Relaxed structures: Pnnm CuSe2(001) on Cmc21 WP2(010)

1 cell of CuSe2(001) on 2 of WP2(010), with [100] along [001]; the film is strained by +2.4% and −0.7% in the plane and −0.9% along its normal. The learned potential PET-MAD placed the film on the substrate, for up to three pairs of terminations. DFT then relaxed up to 6 Å on each side of the interface, with the rest of the substrate held and the rest of the film rigid, and the same atoms of each slab alone.

The interface (7 Cu, 24 P, 14 Se and 12 W atoms), relaxed in r2SCAN+rVV10:
57
Lattice="0 4.9722 0 -6.3431 0 0 0 0 43.2" pbc="T T F"
P -4.753 3.789 7.333
P -1.582 3.789 7.333
P -4.753 0.565 8.701
P -1.582 0.565 8.701
W -6.339 2.5 8.742
W -3.168 2.5 8.742
P -4.753 3.082 10.476
P -1.582 3.082 10.476
W -6.34 4.971 10.639
W -3.168 4.971 10.639
P -4.755 1.459 11.875
P -1.583 1.459 11.875
P -3.172 3.981 12.967
P 0 3.981 12.967
W -4.757 2.482 14.165
W -1.586 2.482 14.165
P -3.172 0.583 14.43
P 0 0.583 14.43
P -3.172 3.069 15.98
P 0 3.069 15.98
W -4.757 4.968 16.244
W -1.586 4.968 16.244
P -3.172 1.495 17.442
P 0 1.495 17.442
P -4.753 3.966 18.533
P -1.579 3.961 18.528
W -3.161 2.474 19.741
W -6.342 2.475 19.764
P -4.744 0.574 19.993
P -1.568 0.566 19.984
P -1.601 3.009 21.58
P -4.729 3.096 21.565
W -3.134 0.004 21.732
W -0.024 4.955 21.84
P -4.694 1.41 22.908
P -1.653 1.408 23.074
Se -0.16 4.144 24.312
Cu -2.032 2.726 24.914
Se -4.436 2.188 24.998
Cu -5.178 0.477 26.637
Se -2.78 4.478 26.698
Se -1.273 1.324 26.805
Cu -2.049 2.954 28.537
Se -5.92 3.869 28.457
Se -4.482 2.021 28.575
Cu -5.223 0.463 30.383
Se -1.337 1.393 30.383
Se -2.768 4.517 30.381
Se -4.517 2.025 32.237
Cu -2.055 2.957 32.23
Se -5.933 3.878 32.237
Se -1.266 1.335 33.986
Se -2.848 4.572 33.985
Cu -5.228 0.462 34.196
Cu -2.063 2.951 35.484
Se -4.418 2.107 35.95
Se -6.046 3.79 35.95

The strained slab of Pnnm CuSe2(001) alone (7 Cu and 14 Se atoms), relaxed in r2SCAN+rVV10:
21
Lattice="0 4.9722 0 -6.3431 0 0 0 0 25.6" pbc="T T F"
Se -4.384 2.012 7.21
Se -6.003 3.71 7.21
Cu -2.023 2.858 7.656
Cu -5.19 0.373 8.984
Se -1.241 1.243 9.183
Se -2.796 4.475 9.185
Se -4.478 1.93 10.926
Cu -2.016 2.86 10.931
Se -5.896 3.789 10.927
Cu -5.184 0.37 12.798
Se -1.298 1.3 12.798
Se -2.73 4.423 12.796
Cu -2.017 2.864 14.645
Se -4.479 1.932 14.652
Se -5.895 3.785 14.652
Se -1.228 1.242 16.401
Se -2.81 4.478 16.4
Cu -5.19 0.369 16.611
Cu -2.025 2.858 17.899
Se -4.38 2.014 18.365
Se -6.008 3.697 18.365
